Relaxed surfaces of La5Pt2 (C2/c)

Miller indices refer to the conventional cell with roughly a = 17.5 Å, b = 6.8 Å, c = 7.4 Å, beta = 96.3°. A slab's termination, or an adsorbate's site, needn't be the most stable one. Unless it was free, the lattice is the bulk crystal's, which may come from another functional.

A (100) slab (20 La and 8 Pt atoms, net moment 1.9 μB), relaxed in r2SCAN:
28
Lattice="6.8561 0 0 0 7.3661 0 0 0 32.0285" pbc="T T F"
La 6.386 3.342 7.983
La 0.47 7.025 7.983
Pt 5.604 1.247 9.797
La 2.775 2.368 9.845
Pt 1.253 4.93 9.797
La 4.081 6.051 9.845
La 6.35 3.503 11.677
La 0.506 7.187 11.677
La 4.145 0.875 13.212
La 2.711 4.558 13.212
Pt 1.377 1.996 13.613
Pt 5.479 5.679 13.613
La 6.442 3.597 15.468
La 0.414 7.28 15.468
La 3.014 2.295 16.561
La 3.842 5.979 16.561
Pt 2.051 0.213 18.416
Pt 4.805 3.896 18.416
La 6.139 1.335 18.816
La 0.717 5.018 18.816
La 2.922 2.389 20.352
La 3.934 6.072 20.352
Pt 4.681 0.963 22.231
La 6.203 3.525 22.183
Pt 2.175 4.646 22.231
La 0.653 7.208 22.183
La 2.958 2.551 24.045
La 3.898 6.234 24.045

A (11-1) slab (30 La and 12 Pt atoms, net moment 1.6 μB), relaxed in r2SCAN:
42
Lattice="9.4726 0 0 3.2831 9.5124 0 0 0 29.7362" pbc="T T F"
La 9.103 4.274 8.165
La 3.037 8.02 8.531
La 6.9 7.266 8.584
La 2.299 1.441 8.81
Pt 8.876 1.327 9.061
Pt 9.899 6.983 9.262
La 6.131 0.284 9.719
La 5.792 4.065 10.082
Pt 4.86 6.824 10.695
La 2.352 5.104 10.778
Pt 3.651 2.42 11.257
La 9.248 2.579 11.534
La 8.412 6.328 11.688
La 6.007 9.258 12.03
La 11.76 8.383 12.483
La 5.931 1.77 13.191
La 5.022 5.756 13.505
Pt 10.648 5.785 13.555
La 2.442 3.038 14.017
Pt 9.277 1.385 14.116
La 8.369 4.251 14.844
La 8.547 8.005 14.892
Pt 4.356 1.358 15.621
La 5.001 9.218 15.719
La 2.421 6.5 16.231
Pt 6.268 6.471 16.182
La 7.702 0.974 16.546
La 5.156 3.872 17.253
La 1.436 2.997 17.706
La 8.504 5.927 18.048
La 4.385 0.164 18.202
Pt 0.509 0.323 18.479
Pt 2.583 5.431 19.041
La 5.091 7.151 18.959
La 11.124 8.191 19.654
La 7.502 2.459 20.017
Pt 7.017 5.273 20.474
Pt 4.757 1.416 20.675
La 1.861 1.302 20.926
La 4.406 4.236 21.205
La 10.016 4.989 21.152
La 7.813 7.981 21.572

A (312) slab (40 La and 16 Pt atoms, net moment 3.9 μB), relaxed in r2SCAN:
56
Lattice="12.6168 0 0 -3.9885 12.9551 0 0 0 25.2239" pbc="T T F"
La 7.906 9.698 7.981
La 4.409 11.192 7.991
La 3.557 2.549 8.283
Pt -1.966 9.931 8.313
La 8.595 1.984 8.362
Pt 2.544 9.075 8.363
La -0.483 3.466 8.557
La 9.203 6.051 8.706
La 0.085 7.68 8.698
La 0.531 11.361 8.681
La 5.115 7.285 8.768
Pt 6.473 12.694 9.127
La -3.14 12.848 9.059
Pt 5.723 1.095 9.307
Pt 1.28 2.503 10.502
Pt 9.158 3.808 10.545
La 6.162 3.82 10.61
La 2.322 5.304 10.616
La -2.339 9.553 11.033
La 2.818 9.093 11.154
La 6.326 10.549 11.214
La 7.469 0.089 11.343
La 10.921 1.54 11.463
La 3.569 1.022 11.641
Pt 4.671 6.694 11.636
Pt 0.086 8.003 11.715
La -1.262 5.345 11.765
La 7.584 6.921 11.806
La 0.324 10.649 13.418
Pt 7.822 9.567 13.509
La -3.447 12.225 13.459
La 8.327 3.593 13.583
Pt 3.237 10.876 13.588
La 0.975 3.075 13.761
La 4.428 4.526 13.881
La 1.582 7.021 14.01
La 5.091 8.477 14.07
La -2.37 8.017 14.191
La 5.734 0.795 14.614
La 5.587 12.266 14.608
Pt 2.739 0.807 14.679
Pt 10.616 2.112 14.722
Pt 6.174 3.52 15.917
Pt 1.436 4.876 16.097
La 11.048 4.722 16.165
La 7.377 6.209 16.542
La 7.823 9.89 16.526
La 2.793 10.285 16.456
La -1.294 11.519 16.517
La -0.237 1.149 16.667
La 8.34 2.066 16.941
La 3.302 2.631 16.862
Pt 9.874 7.639 16.911
Pt 5.364 8.495 16.861
La 3.499 6.378 17.233
La 0.002 7.872 17.243

A (111) slab (30 La and 12 Pt atoms, net moment 5.1 μB), relaxed in r2SCAN:
42
Lattice="9.4726 0 0 -1.6792 9.922 0 0 0 28.9657" pbc="T T F"
La 4.12 6.164 8.028
La 0.698 3.743 8.06
La 5.108 9.822 8.297
La 4.135 2.467 9.218
Pt 8.123 2.422 9.452
La 0.675 7.206 9.677
Pt 6.622 7.918 9.733
La 0.746 0.326 9.815
Pt 2.615 9.642 9.879
Pt 2.698 5.009 10.099
La 6.831 5.085 10.187
La 4.079 7.611 11.325
La 6.855 1.274 11.744
La 0.558 3.708 11.679
La 3.139 0.496 12.58
La 7.695 8.022 12.636
La 4.093 4.13 12.876
Pt 5.384 6.671 13.908
La 1.497 6.75 13.887
Pt 5.834 2.184 14.438
La 7.556 4.638 14.379
Pt 1.583 3.878 14.528
La -0.139 1.424 14.587
La 4.241 9.234 15.079
Pt 0.354 9.312 15.057
La 3.324 1.932 16.09
La 7.515 7.962 16.33
La 4.278 5.566 16.386
La 0.562 4.788 17.222
La 6.859 2.354 17.287
La 1.658 8.373 17.641
La 0.586 0.977 18.779
Pt 4.719 1.052 18.867
Pt 3.123 6.342 19.087
La 6.671 5.736 19.151
Pt -0.884 8.066 19.233
La 5.062 8.778 19.289
Pt 8.766 3.64 19.514
La 3.282 3.595 19.748
La 0.63 6.162 20.668
La 6.719 2.319 20.906
La 1.617 9.819 20.937
